Relaxed surfaces of FeF2 (P42/mnm)

Miller indices refer to the conventional cell with roughly a = 4.7 Å, c = 3.3 Å. A slab's termination, or an adsorbate's site, needn't be the most stable one. Unless it was free, the lattice is the bulk crystal's, which may come from another functional.

A (101) slab (16 F and 8 Fe atoms), relaxed in r2SCAN:
24
Lattice="4.6531 0 0 0 5.7204 0 0 0 23.8862" pbc="T T F"
F 3.709 0.145 7.151
F 3.271 3.005 7.151
Fe 4.521 1.791 7.941
Fe 2.458 4.651 7.941
F 1.385 0.743 8.656
F 0.942 3.603 8.656
F 3.749 2.143 9.846
F 3.231 5.003 9.846
Fe 2.29 1.019 10.578
Fe 0.036 3.879 10.578
F 1.44 2.765 11.392
F 0.886 5.625 11.392
F 3.213 1.192 12.495
F 3.767 4.052 12.495
Fe 4.617 0.078 13.308
Fe 2.363 2.938 13.308
F 0.904 1.815 14.04
F 1.422 4.675 14.04
F 3.711 0.354 15.231
F 3.268 3.214 15.231
Fe 0.132 2.166 15.945
Fe 2.195 5.027 15.945
F 1.382 0.952 16.735
F 0.944 3.813 16.735

A (110) slab (16 F and 8 Fe atoms), relaxed in r2SCAN:
24
Lattice="3.3274 0 0 0 6.5804 0 0 0 26.6369" pbc="T T F"
F 0 0 7.104
Fe 1.664 0 8.153
F 1.664 2.088 8.217
F 1.664 4.493 8.217
Fe 0 3.29 8.497
F 0 0 9.637
F 0 3.29 10.433
Fe 0 0 11.585
F 1.664 1.322 11.67
F 1.664 5.259 11.67
Fe 1.664 3.29 11.77
F 0 3.29 13.057
F 0 0 13.58
Fe 1.664 0 14.867
F 1.664 1.969 14.967
F 1.664 4.612 14.967
Fe 0 3.29 15.051
F 0 0 16.204
F 0 3.29 17
Fe 0 0 18.14
F 1.664 1.203 18.42
F 1.664 5.378 18.42
Fe 1.664 3.29 18.484
F 0 3.29 19.533

A (211) slab (24 F and 12 Fe atoms), relaxed in r2SCAN:
36
Lattice="5.7204 0 0 1.8494 7.1382 0 0 0 24.0217" pbc="T T F"
F 1.798 2.43 6.954
F 4.95 1.594 7.506
Fe 0.9 0.682 7.65
Fe 1.752 4.093 7.765
F 4.291 6.69 7.85
F 1.573 6.023 7.981
F 5.654 4.169 8.676
F 3.031 3.859 9.233
Fe 4.681 2.552 9.32
Fe 5.558 6.202 9.282
F 0.787 1.474 9.591
F 3.6 1.049 9.972
F 3.912 6.191 10.635
F 6.75 5.836 10.871
Fe 1.868 1.082 11.18
Fe 2.794 4.663 11.178
F 4.513 3.434 11.256
F 1.665 3.132 11.692
F 5.819 1.064 12.33
F 2.971 0.762 12.766
Fe 5.615 3.114 12.842
Fe 6.539 6.671 12.843
F 2.583 5.499 13.151
F 5.421 5.144 13.387
F 3.884 3.147 14.05
F 0.976 2.722 14.431
Fe 2.802 1.644 14.702
Fe 3.775 5.133 14.74
F 4.452 0.338 14.789
F 1.83 0.028 15.346
F 2.04 5.311 16.04
F 5.042 4.644 16.171
Fe 5.732 0.103 16.256
Fe 6.583 3.514 16.371
F 2.534 2.603 16.516
F 5.686 1.766 17.068

A (100) slab (12 F and 6 Fe atoms), relaxed in r2SCAN:
18
Lattice="3.3274 0 0 0 4.6531 0 0 0 27.6297" pbc="T T F"
F 1.664 4.128 6.935
Fe 0 4.565 7.909
F 1.664 0.875 8.935
F 0 3.196 9.392
Fe 1.664 2.289 10.33
F 0 1.363 11.26
F 1.664 3.69 11.721
Fe 0 4.611 12.652
F 1.664 0.878 13.587
F 0 3.205 14.043
Fe 1.664 2.285 14.978
F 0 1.363 15.909
F 1.664 3.689 16.37
Fe 0 4.615 17.3
F 1.664 0.869 18.238
F 0 3.202 18.694
Fe 1.664 2.239 19.72
F 0 1.801 20.694

A (320) slab (32 F and 16 Fe atoms, net moment 10 μB), relaxed in r2SCAN with the first 21 atoms held:
48
Lattice="3.3274 0 0 0 16.7769 0 0 0 25.7489" pbc="T T F"
F 0 2.193 10.942
F 0 5.55 10.936
Fe 1.664 12.26 10.939
F 1.664 14.199 11.326
Fe 0 15.486 11.584
F 1.664 16.774 11.841
Fe 1.664 1.936 12.229
F 0 8.646 12.232
F 0 12.002 12.226
F 1.664 3.874 12.617
Fe 0 5.162 12.874
F 1.664 6.45 13.132
F 0 1.678 13.517
Fe 1.664 8.388 13.52
F 0 15.099 13.523
F 1.664 10.327 13.907
Fe 0 11.615 14.165
F 1.664 12.902 14.423
F 0 4.774 14.813
F 0 8.131 14.807
Fe 1.664 14.841 14.81
F 0 16.17 7.332
Fe 1.664 16.203 8.417
F 1.664 1.473 8.539
F 0 6.05 8.532
Fe 0 2.649 9.056
F 1.664 3.849 9.166
Fe 1.664 5.871 9.614
F 0 16.009 9.696
F 0 12.491 9.818
F 1.664 7.881 9.92
Fe 0 9.041 10.273
F 1.664 10.274 10.462
F 1.664 0.038 15.242
Fe 0 1.243 15.432
F 1.664 2.359 15.823
F 0 14.665 15.984
F 0 11.184 16.095
Fe 1.664 4.469 16.218
F 1.664 6.536 16.684
Fe 0 7.789 16.766
F 1.664 8.94 17.136
F 0 4.206 17.242
Fe 1.664 10.98 17.422
F 1.664 12.976 17.702
Fe 0 14.189 17.947
F 1.664 15.251 18.324
F 0 10.8 18.51

A (320) slab (32 F and 16 Fe atoms, net moment 7.8 μB), relaxed in r2SCAN with the first 21 atoms held:
48
Lattice="3.3274 0 0 0 16.7769 0 0 0 25.7489" pbc="T T F"
F 0 2.193 10.942
F 0 5.55 10.936
Fe 1.664 12.26 10.939
F 1.664 14.199 11.326
Fe 0 15.486 11.584
F 1.664 16.774 11.841
Fe 1.664 1.936 12.229
F 0 8.646 12.232
F 0 12.002 12.226
F 1.664 3.874 12.617
Fe 0 5.162 12.874
F 1.664 6.45 13.132
F 0 1.678 13.517
Fe 1.664 8.388 13.52
F 0 15.099 13.523
F 1.664 10.327 13.907
Fe 0 11.615 14.165
F 1.664 12.902 14.423
F 0 4.774 14.813
F 0 8.131 14.807
Fe 1.664 14.841 14.81
F 0 16.073 7.158
Fe 1.664 16.181 8.255
F 1.664 1.462 8.458
F 0 6 8.513
Fe 0 2.617 9.036
F 1.664 3.818 9.193
Fe 1.664 5.817 9.591
F 0 15.984 9.655
F 1.664 7.856 9.849
F 0 12.421 9.801
Fe 0 8.993 10.326
F 1.664 10.238 10.482
F 1.664 0.033 15.237
Fe 0 1.243 15.435
F 1.664 2.355 15.835
F 0 14.673 15.982
F 0 11.097 16.071
Fe 1.664 4.465 16.232
F 1.664 6.536 16.657
Fe 0 7.789 16.719
F 1.664 8.919 17.207
F 0 4.205 17.251
Fe 1.664 10.956 17.419
F 1.664 12.946 17.627
Fe 0 14.144 17.936
F 1.664 15.189 18.355
F 0 10.844 18.514

A (311) slab (32 F and 16 Fe atoms), relaxed in r2SCAN with the first 18 atoms held:
48
Lattice="5.7204 0 0 -0.0861 9.3585 0 0 0 24.77" pbc="T T F"
Fe 2.774 5.888 10.57
F 4.497 4.721 10.971
F 2.062 0.279 11.107
Fe 1.849 2.383 11.243
F 1.637 4.488 11.379
F 4.922 0.045 11.515
Fe 0.839 8.237 11.916
F 2.562 7.069 12.317
F 0.126 2.627 12.453
Fe 5.634 4.732 12.589
F 5.422 6.836 12.724
F 2.987 2.394 12.86
Fe 4.71 1.226 13.262
F 0.712 0.059 13.663
F 3.911 4.975 13.799
Fe 3.699 7.08 13.934
F 3.486 9.184 14.07
F 1.051 4.742 14.206
F 1.845 2.946 6.856
F 1.341 6.615 7.175
Fe 1.623 4.711 7.361
F 5.025 2.345 7.533
Fe 0.933 1.375 7.872
F 2.445 0.274 8.339
F 5.596 5.05 8.402
Fe -0.026 7.156 8.522
F 5.333 9.098 8.535
F 2.962 4.727 8.83
Fe 4.644 3.498 9.21
F 0.733 2.461 9.65
F 3.935 7.271 9.658
Fe 3.741 0.029 9.835
F 3.582 2.115 10.083
F 1.093 7.06 10.188
Fe 2.788 3.627 14.624
F 4.465 2.364 15.023
F 1.934 7.322 15.116
Fe 1.883 0.037 15.315
F 1.769 2.11 15.433
F 4.813 6.949 15.537
Fe 0.933 5.863 16.119
F 2.477 4.649 16.348
Fe 0.072 2.608 16.426
F 0.257 0.626 16.713
F 3.11 9.183 16.812
F 5.629 4.352 17.016
Fe 4.78 8.32 17.028
F 0.481 7.253 17.621

A (210) slab (20 F and 10 Fe atoms, net moment 7.8 μB), relaxed in r2SCAN with the first 12 atoms held:
30
Lattice="3.3274 0 0 0 10.4046 0 0 0 25.1651" pbc="T T F"
F 1.664 7.078 11.022
F 0 1.456 11.232
Fe 0 8.324 11.437
F 0 4.787 11.642
F 1.664 9.569 11.852
Fe 1.664 1.04 12.478
F 1.664 2.916 13.103
F 0 7.698 13.313
Fe 0 4.162 13.518
F 0 0.625 13.723
F 1.664 5.408 13.933
Fe 1.664 7.283 14.558
F 0 9.15 7.119
Fe 1.664 9.278 8.179
F 1.664 0.9 8.642
F 0 5.476 9.221
Fe 0 1.974 9.36
F 1.664 3.189 9.527
F 0 9.107 9.546
Fe 1.664 5.17 10.259
F 1.664 9.202 15.244
F 0 3.472 15.369
Fe 0 0.032 15.647
F 0 6.986 15.799
F 1.664 1.036 16.262
Fe 1.664 3.139 16.773
F 1.664 5.143 17.209
Fe 0 6.392 17.744
F 0 2.785 17.774
F 1.664 7.243 18.431
